Relaxed point defects in Ba4HfO6 (R-3c)

Each is one defect in a periodic cell, named by the atoms that it adds and removes. Nearby atoms may have rearranged, and its site needn't be the most stable one. Unless it was free, the lattice is the bulk crystal's, which may come from another functional.

Mn in place of one Hf atom (Ba24Hf5MnO36, charge +3, atomic moments summing to 2 μB), loosely relaxed in r2SCAN:
66
Lattice="5.1954 8.9987 0 10.3908 0 0 0 0 -12.9094" pbc="T T T"
O 9.391 4.577 -11.969
O 12.116 5.841 -11.977
O 9.668 7.569 -11.971
Ba 12.297 8.745 -11.854
O 1.559 0.129 -11.793
O 9.504 1.268 -11.816
Ba 5.2 2.996 -11.846
Ba 11.83 2.973 -11.845
Ba 7.057 6.266 -11.836
O 4.533 7.595 -11.806
Hf 10.394 5.995 -10.749
O 6.258 1.63 -9.863
O 3.488 2.766 -9.86
O 5.851 4.596 -9.86
Ba 5.205 8.987 -9.717
Ba 8.973 8.99 -9.655
Ba 8.521 3.272 -9.64
Ba 13.684 5.725 -9.644
O 11.108 4.441 -9.527
O 8.681 6.16 -9.526
O 11.391 7.4 -9.527
Hf 5.194 2.993 -8.623
O 9.699 1.558 -7.701
O 14.576 7.614 -7.694
O 6.895 8.814 -7.698
Ba 7.073 0.253 -7.534
Ba 1.87 2.748 -7.541
Ba 6.631 5.993 -7.526
Ba 10.385 6.005 -7.514
O 4.523 1.42 -7.407
O 6.902 3.209 -7.41
O 4.171 4.367 -7.396
Hf -0.001 0 -6.455
O 11.414 4.629 -5.51
O 8.684 5.788 -5.499
O 11.061 7.576 -5.501
Ba 5.205 2.992 -5.394
Ba 8.953 3.004 -5.383
Ba 13.713 6.251 -5.37
Ba 8.511 8.743 -5.372
O 8.691 0.184 -5.211
O 1.01 1.384 -5.215
O 5.886 7.44 -5.209
Hf 10.391 6.003 -4.285
O 4.196 1.598 -3.382
O 6.906 2.838 -3.382
O 4.478 4.557 -3.383
Ba 6.612 0.007 -3.256
Ba 1.901 3.272 -3.26
Ba 7.064 5.728 -3.27
Ba 10.381 0.01 -3.191
O 9.734 4.4 -3.048
O 12.098 6.232 -3.049
O 9.329 7.366 -3.044
Hf 5.193 3.003 -2.16
Ba 3.288 0.254 -1.056
O 11.054 1.402 -1.104
Ba 8.53 2.731 -1.071
Ba 3.755 6.024 -1.064
Ba 10.388 6 -1.063
O 6.084 7.729 -1.094
O 14.027 8.868 -1.115
O 5.919 1.428 -0.939
O 3.472 3.158 -0.931
O 6.195 4.422 -0.94
Mn 5.196 8.997 0

Mn in place of one Hf atom (Ba24Hf5MnO36, charge +1, atomic moments summing to 2 μB), loosely relaxed in r2SCAN:
66
Lattice="5.1954 8.9987 0 10.3908 0 0 0 0 -12.9094" pbc="T T T"
O 9.392 4.58 -11.971
O 12.115 5.838 -11.975
O 9.668 7.569 -11.971
Ba 11.809 2.965 -11.854
Ba 7.061 6.292 -11.861
Ba 12.307 8.737 -11.851
O 1.57 0.136 -11.781
O 9.495 1.283 -11.793
Ba 5.195 3.006 -11.841
O 4.531 7.577 -11.789
Hf 10.392 5.995 -10.756
O 6.263 1.638 -9.857
O 3.478 2.76 -9.851
O 5.842 4.607 -9.851
Ba 8.515 3.27 -9.657
Ba 13.685 5.742 -9.663
Ba 8.967 8.989 -9.66
Ba 15.577 8.993 -9.733
O 11.103 4.434 -9.516
O 8.681 6.158 -9.524
O 11.387 7.398 -9.522
Hf 5.196 2.999 -8.627
O 9.703 1.569 -7.692
O 14.568 7.613 -7.688
O 6.894 8.807 -7.697
Ba 7.085 0.261 -7.545
Ba 1.88 2.734 -7.532
Ba 6.624 6 -7.536
Ba 10.386 6.008 -7.507
O 4.533 1.411 -7.412
O 6.904 3.218 -7.408
O 4.153 4.368 -7.41
Hf -0.001 -0.001 -6.454
O 11.43 4.63 -5.508
O 8.68 5.784 -5.501
O 11.058 7.589 -5.501
Ba 5.192 2.995 -5.399
Ba 8.955 2.998 -5.373
Ba 13.714 6.249 -5.368
Ba 8.505 8.748 -5.376
O 8.689 0.186 -5.214
O 1.014 1.382 -5.216
O 5.886 7.43 -5.214
Hf 10.392 5.999 -4.287
O 4.196 1.596 -3.381
O 6.905 2.834 -3.382
O 4.485 4.563 -3.384
Ba 1.91 3.267 -3.259
Ba 0 0.001 -3.176
Ba 6.615 0.01 -3.246
Ba 7.07 5.719 -3.247
O 9.748 4.391 -3.062
O 12.105 6.241 -3.057
O 9.322 7.36 -3.061
Hf 5.194 2.998 -2.15
O 11.059 1.421 -1.122
Ba 8.529 2.715 -1.053
Ba 3.776 6.036 -1.051
Ba 10.384 5.995 -1.064
O 6.093 7.714 -1.123
O 14.019 8.866 -1.126
Ba 3.286 0.245 -1.049
O 5.921 1.428 -0.93
O 3.469 3.156 -0.933
O 6.193 4.414 -0.933
Mn 0 0.001 -0.001

Mn in place of one Hf atom (Ba24Hf5MnO36, charge -1, atomic moments summing to 3.8 μB), loosely relaxed in r2SCAN:
66
Lattice="5.1954 8.9987 0 10.3908 0 0 0 0 -12.9094" pbc="T T T"
O 9.393 4.585 -11.982
O 12.141 5.802 -11.974
O 9.742 7.53 -12.013
Ba 12.336 8.743 -11.927
O 9.421 1.306 -11.776
Ba 11.817 2.915 -11.84
Ba 5.16 3.044 -11.825
Ba 7.08 6.329 -11.838
O 4.544 7.511 -11.764
O 1.975 0.276 -11.478
Hf 10.421 5.985 -10.776
Ba 0.063 0.004 -9.762
O 6.248 1.667 -9.84
O 3.514 2.866 -9.787
O 5.89 4.621 -9.823
Ba 3.821 0.004 -9.666
Ba 8.529 3.259 -9.696
Ba 3.321 5.753 -9.674
O 11.091 4.411 -9.514
O 8.703 6.183 -9.547
O 11.441 7.365 -9.53
Hf 5.214 3.026 -8.595
O 9.724 1.574 -7.708
O 14.584 7.614 -7.697
Ba 7.1 0.242 -7.565
O 6.926 8.797 -7.642
Ba 1.883 2.737 -7.543
Ba 6.634 6.018 -7.522
Ba 10.365 5.996 -7.537
O 4.545 1.449 -7.365
O 6.943 3.224 -7.386
O 4.199 4.408 -7.349
Hf -0.001 -0.001 -6.454
O 11.388 4.589 -5.56
O 8.644 5.774 -5.524
O 11.042 7.547 -5.544
Ba 5.223 3.001 -5.372
Ba 8.95 2.981 -5.386
Ba 13.704 6.26 -5.37
O 8.66 0.201 -5.264
Ba 8.487 8.755 -5.341
O 1.002 1.385 -5.213
O 5.861 7.425 -5.199
Hf 10.371 5.97 -4.314
O 4.143 1.635 -3.38
O 6.883 2.816 -3.36
O 4.494 4.586 -3.394
Ba 1.873 3.244 -3.233
Ba 7.058 5.739 -3.215
Ba 11.76 8.995 -3.241
O 9.697 4.375 -3.085
O 12.073 6.133 -3.124
O 9.338 7.329 -3.069
Ba 15.528 8.995 -3.147
Hf 5.165 3.011 -2.132
O 13.613 8.722 -1.432
O 11.043 1.486 -1.144
Ba 8.506 2.668 -1.068
Ba 10.427 5.954 -1.084
Ba 3.767 6.082 -1.067
O 6.165 7.689 -1.133
Ba 3.25 0.255 -0.985
O 5.844 1.468 -0.895
O 3.445 3.196 -0.934
O 6.192 4.413 -0.928
Mn 5.195 8.997 -0.001

Mn in place of one Hf atom (Ba24Hf5MnO36, charge -3), relaxed in r2SCAN:
66
Lattice="5.1954 8.9987 0 10.3908 0 0 0 0 -12.9094" pbc="T T T"
Mn 0.006 0 -12.907
O 9.373 4.636 -11.984
O 12.086 5.789 -11.985
O 9.734 7.568 -11.987
Ba 11.765 2.873 -11.882
Ba 7.012 6.384 -11.876
Ba 12.421 8.739 -11.879
Ba 5.209 3.005 -11.818
O 1.843 0.223 -11.596
O 9.296 1.471 -11.597
O 4.478 7.29 -11.594
Hf 10.398 6 -10.778
O 6.206 1.618 -9.794
O 3.506 2.822 -9.792
O 5.897 4.558 -9.789
Ba 5.203 8.99 -9.831
Ba 3.77 0.007 -9.719
Ba 8.518 3.255 -9.714
Ba 3.323 5.74 -9.71
O 11.065 4.415 -9.515
O 8.693 6.216 -9.516
O 11.438 7.373 -9.516
Hf 5.205 2.999 -8.578
O 9.712 1.577 -7.673
O 14.573 7.608 -7.665
O 6.916 8.804 -7.668
Ba 7.116 0.246 -7.553
Ba 1.862 2.736 -7.554
Ba 6.638 6.018 -7.55
Ba 10.4 6 -7.545
O 4.516 1.418 -7.344
O 6.918 3.189 -7.341
O 4.184 4.381 -7.336
Hf 0.008 0.001 -6.448
O 11.422 4.617 -5.556
O 8.686 5.809 -5.555
O 11.087 7.581 -5.553
Ba 5.208 2.996 -5.35
Ba 8.965 2.98 -5.349
Ba 13.74 6.268 -5.345
Ba 8.488 8.752 -5.339
O 8.688 0.197 -5.226
O 1.032 1.393 -5.232
O 5.893 7.422 -5.225
Hf 10.398 6.001 -4.319
O 4.163 1.629 -3.38
O 6.912 2.786 -3.377
O 4.536 4.584 -3.383
Ba 1.885 3.258 -3.181
Ba 7.084 5.748 -3.183
Ba 11.831 8.993 -3.179
Ba 0.014 0.007 -3.067
O 9.705 4.441 -3.109
O 12.097 6.177 -3.104
O 9.397 7.379 -3.101
Hf 5.203 3.001 -2.119
O 11.123 1.706 -1.301
O 6.305 7.526 -1.299
O 13.765 8.779 -1.301
Ba 10.394 5.991 -1.079
Ba 3.18 0.26 -1.019
Ba 8.594 2.618 -1.016
Ba 3.837 6.127 -1.017
O 5.869 1.432 -0.913
O 3.516 3.21 -0.912
O 6.23 4.365 -0.914

Mn in place of one Hf atom (Ba24Hf5MnO36, atomic moments summing to 2.9 μB), loosely relaxed in r2SCAN:
66
Lattice="5.1954 8.9987 0 10.3908 0 0 0 0 -12.9094" pbc="T T T"
O 9.391 4.589 -11.97
O 12.109 5.833 -11.971
O 9.676 7.568 -11.971
Ba 11.797 2.938 -11.855
Ba 7.047 6.31 -11.861
Ba 12.334 8.744 -11.855
O 1.616 0.148 -11.767
O 9.454 1.322 -11.769
Ba 5.192 3.003 -11.844
O 4.518 7.525 -11.773
Hf 10.391 5.997 -10.755
O 6.257 1.641 -9.853
O 3.484 2.762 -9.849
O 5.841 4.601 -9.849
Ba 8.523 3.262 -9.667
Ba 13.687 5.747 -9.67
Ba 5.192 8.994 -9.733
Ba 8.958 8.99 -9.67
O 11.096 4.433 -9.511
O 8.681 6.17 -9.517
O 11.393 7.396 -9.516
Hf 5.196 2.999 -8.625
O 9.702 1.576 -7.685
O 14.563 7.609 -7.681
O 6.905 8.803 -7.685
Ba 7.092 0.255 -7.544
Ba 1.871 2.731 -7.538
Ba 6.625 6.007 -7.539
Ba 10.386 6.005 -7.515
O 4.533 1.411 -7.404
O 6.904 3.216 -7.403
O 4.154 4.367 -7.401
Hf 5.196 8.998 -6.454
O 11.431 4.631 -5.513
O 8.68 5.783 -5.507
O 11.056 7.587 -5.507
Ba 5.195 2.994 -5.394
Ba 8.958 2.991 -5.37
Ba 13.72 6.257 -5.366
Ba 8.497 8.748 -5.371
O 8.68 0.191 -5.224
O 1.021 1.388 -5.224
O 5.885 7.422 -5.221
Hf 10.391 5.999 -4.287
O 4.191 1.601 -3.389
O 6.903 2.826 -3.39
O 4.492 4.563 -3.393
Ba 6.625 0.009 -3.237
Ba 10.389 0.004 -3.176
Ba 1.902 3.258 -3.244
Ba 7.065 5.732 -3.238
O 9.747 4.398 -3.062
O 12.101 6.238 -3.061
O 9.329 7.357 -3.06
Hf 5.195 2.998 -2.15
O 11.07 1.472 -1.139
Ba 8.542 2.692 -1.052
Ba 10.391 5.996 -1.064
Ba 3.786 6.06 -1.053
O 6.132 7.676 -1.144
O 13.97 8.851 -1.143
Ba 3.257 0.246 -1.049
O 5.912 1.429 -0.933
O 3.476 3.162 -0.937
O 6.195 4.407 -0.935
Mn -0.001 0 -0.002

Mn in place of one Hf atom (Ba24Hf5MnO36, charge +2, atomic moments summing to 1.1 μB), loosely relaxed in r2SCAN:
66
Lattice="5.1954 8.9987 0 10.3908 0 0 0 0 -12.9094" pbc="T T T"
Mn 5.195 8.994 -12.906
O 9.387 4.578 -11.969
O 12.107 5.832 -11.971
O 9.659 7.566 -11.97
O 1.574 0.13 -11.78
O 9.491 1.285 -11.784
Ba 5.199 3.003 -11.839
Ba 11.814 2.963 -11.84
Ba 7.047 6.278 -11.841
O 4.521 7.564 -11.775
Ba 12.302 8.736 -11.847
Hf 10.386 5.995 -10.749
O 6.256 1.63 -9.855
O 3.487 2.758 -9.852
O 5.842 4.593 -9.848
Ba 13.68 5.727 -9.651
Ba 5.195 8.995 -9.724
Ba 8.514 3.277 -9.648
Ba 8.969 8.986 -9.647
O 11.092 4.437 -9.513
O 8.681 6.167 -9.509
O 11.387 7.393 -9.518
Hf 5.193 2.99 -8.615
O 9.698 1.565 -7.687
O 14.569 7.613 -7.694
O 6.893 8.807 -7.692
Ba 7.082 0.253 -7.528
Ba 1.87 2.733 -7.534
Ba 6.619 5.995 -7.517
Ba 10.389 6.005 -7.502
O 4.523 1.414 -7.394
O 6.902 3.207 -7.402
O 4.159 4.364 -7.393
Hf 5.193 8.995 -6.45
O 11.424 4.625 -5.507
O 8.686 5.779 -5.501
O 11.061 7.577 -5.499
Ba 5.202 2.997 -5.397
Ba 8.957 2.994 -5.369
Ba 13.715 6.256 -5.375
Ba 8.496 8.728 -5.369
O 8.688 0.183 -5.204
O 1.014 1.38 -5.21
O 5.881 7.428 -5.211
Hf 10.392 5.997 -4.283
O 4.192 1.601 -3.385
O 6.897 2.823 -3.387
O 4.487 4.557 -3.383
Ba 7.069 5.709 -3.267
Ba 0.004 0 -3.179
Ba 6.613 0.005 -3.241
Ba 1.899 3.265 -3.245
O 12.099 6.232 -3.05
O 9.739 4.397 -3.046
O 9.326 7.357 -3.045
Hf 5.192 2.997 -2.149
Ba 3.282 0.251 -1.061
O 11.06 1.423 -1.123
Ba 8.531 2.707 -1.058
Ba 3.762 6.028 -1.052
Ba 10.391 5.994 -1.06
O 6.093 7.702 -1.117
O 14.01 8.859 -1.128
O 5.92 1.427 -0.926
O 3.472 3.157 -0.924
O 6.194 4.416 -0.935

Mn in place of one Hf atom (Ba64Hf15MnO96, charge -2, atomic moments summing to 4.7 μB), relaxed in r2SCAN:
176
Lattice="-10.3908 5.9991 8.6063 -10.3908 -5.9991 -8.6063 0 -11.9983 8.6063" pbc="T T T"
Ba -10.391 -6 -5.505
Hf -5.196 -3 -4.303
O -11.416 -7.381 -3.382
O -8.683 -6.197 -3.383
O -11.075 -4.422 -3.384
Ba -8.956 -8.995 -3.246
Ba -13.702 -5.744 -3.246
Ba -8.514 -3.259 -3.246
O -11.407 -10.621 -3.059
O -5.881 -4.569 -3.059
O -13.885 -2.808 -3.059
Hf -10.391 -5.999 -2.194
O -6.899 -9.189 -1.235
O -14.9 -7.428 -1.235
O -9.374 -1.38 -1.235
Ba -10.399 -12.042 -1.078
Ba -12.255 -8.755 -1.083
Ba -7.073 -6.236 -1.084
Ba -15.619 -2.972 -1.078
Ba -11.845 -3.007 -1.084
Ba -5.155 -2.985 -1.078
O -9.702 -7.577 -0.931
O -12.102 -5.807 -0.932
O -9.37 -4.613 -0.932
Hf -5.196 -8.999 0
Hf -10.391 0 0
Mn 0 0 0
O -11.428 -13.358 0.941
O -8.682 -12.181 0.923
O -11.067 -10.414 0.91
O -16.598 -4.389 0.923
O -6.231 -4.377 0.911
O -13.876 -3.208 0.911
O -3.501 -3.218 0.941
O -16.245 -1.423 0.94
O -5.893 -1.429 0.923
Ba -9.015 -15.085 1.042
Ba -18.947 -2.649 1.043
Ba -3.211 -0.265 1.042
Ba -13.707 -11.745 1.082
Ba -8.519 -9.26 1.062
Ba -14.151 -5.99 1.062
Ba -10.391 -5.999 1.054
Ba -3.757 -5.998 1.082
Ba -8.503 -2.748 1.062
Ba -13.71 -0.254 1.082
O -5.885 -10.577 1.223
O -13.875 -8.796 1.222
O -16.608 -7.613 1.223
O -6.228 -7.618 1.222
O -11.071 -1.584 1.222
O -8.68 0.192 1.223
O -11.531 -16.523 1.317
O -0.708 -1.728 1.319
O -18.932 0.25 1.319
Hf -10.386 -12.002 2.148
Hf -15.592 -3.003 2.147
Hf -5.196 -2.993 2.148
O -6.906 -15.169 3.1
O -14.89 -13.424 3.069
O -9.371 -7.382 3.074
O -12.098 -6.192 3.074
O -1.711 -6.182 3.068
O -20.075 -4.432 3.1
O -9.704 -4.425 3.074
O -14.572 1.61 3.068
O -4.192 1.604 3.099
Ba -12.266 -14.759 3.227
Ba -7.082 -12.266 3.222
Ba -15.578 -8.983 3.23
Ba -11.83 -9.002 3.22
Ba -5.214 -9.001 3.23
Ba -17.472 -5.732 3.223
Ba -7.071 -5.744 3.22
Ba -12.272 -3.252 3.22
Ba -1.868 -3.243 3.228
Ba -17.039 0.004 3.228
Ba -10.381 -0.014 3.23
Ba -6.619 0 3.222
O -9.707 -13.557 3.391
O -12.099 -11.771 3.375
O -9.366 -10.602 3.379
O -14.889 -4.586 3.38
O -4.538 -4.592 3.376
O -17.278 -2.813 3.39
O -6.918 -2.81 3.379
O -14.536 -1.634 3.375
O -4.189 -1.627 3.39
Hf -10.391 -5.999 4.303
Hf 0 -5.999 4.303
Hf -5.196 3 4.303
O -16.594 -10.371 5.216
O -6.246 -10.365 5.231
O -13.864 -9.189 5.227
O -3.504 -9.185 5.216
O -16.244 -7.406 5.23
O -5.893 -7.413 5.226
O -11.416 -1.397 5.227
O -8.683 -0.227 5.231
O -11.075 1.559 5.215
Ba -14.163 -11.998 5.384
Ba -10.401 -11.984 5.376
Ba -3.743 -12.002 5.378
Ba -18.914 -8.755 5.378
Ba -8.51 -8.747 5.386
Ba -13.711 -6.254 5.386
Ba -3.31 -6.266 5.383
Ba -15.569 -2.998 5.376
Ba -8.952 -2.997 5.386
Ba -5.204 -3.016 5.376
Ba -13.7 0.267 5.384
Ba -8.516 2.761 5.378
O -16.59 -13.603 5.507
O -6.21 -13.608 5.538
O -11.078 -7.574 5.532
O -0.707 -7.566 5.506
O -19.071 -5.817 5.537
O -8.684 -5.807 5.532
O -11.411 -4.617 5.532
O -5.891 1.426 5.537
O -13.876 3.17 5.506
Hf -15.586 -9.005 6.458
Hf -5.19 -8.995 6.459
Hf -10.397 0.003 6.458
O -1.85 -12.249 7.287
O -20.074 -10.27 7.287
O -9.251 4.525 7.289
O -12.103 -12.19 7.383
O -9.711 -10.414 7.384
O -14.555 -4.38 7.384
O -4.174 -4.386 7.383
O -6.907 -3.203 7.384
O -14.897 -1.421 7.383
Ba -7.072 -11.744 7.524
Ba -12.279 -9.251 7.544
Ba -17.025 -6.001 7.524
Ba -6.631 -6.008 7.544
Ba -12.263 -2.738 7.544
Ba -7.076 -0.253 7.524
Ba -17.571 -11.734 7.563
Ba -1.835 -9.35 7.563
Ba -10.391 -5.999 7.552
Ba -11.768 3.086 7.564
O -14.889 -10.569 7.683
O -4.538 -10.575 7.666
O -17.281 -8.78 7.665
O -6.907 -8.79 7.695
O -14.551 -7.621 7.695
O -4.184 -7.609 7.683
O -9.716 -1.585 7.696
O -12.1 0.182 7.683
O -9.354 1.36 7.665
Hf -5.196 -3 8.606
O -11.413 -7.385 9.538
O -8.68 -6.192 9.538
O -11.08 -4.422 9.538
Ba -15.628 -9.013 9.684
Ba -8.937 -8.991 9.69
Ba -5.163 -9.026 9.684
Ba -13.71 -5.762 9.69
Ba -8.527 -3.243 9.689
Ba -10.383 0.044 9.684
O -11.408 -10.618 9.841
O -5.882 -4.57 9.841
O -13.883 -2.809 9.841
Hf -10.391 -5.999 10.8
O -6.897 -9.19 11.665
O -14.902 -7.43 11.665
O -9.375 -1.378 11.665
Ba -12.268 -8.74 11.852
Ba -7.08 -6.254 11.852
Ba -11.826 -3.004 11.852
O -9.708 -7.576 11.99
O -12.099 -5.802 11.989
O -9.366 -4.618 11.988
Ba -10.392 -5.998 14.111
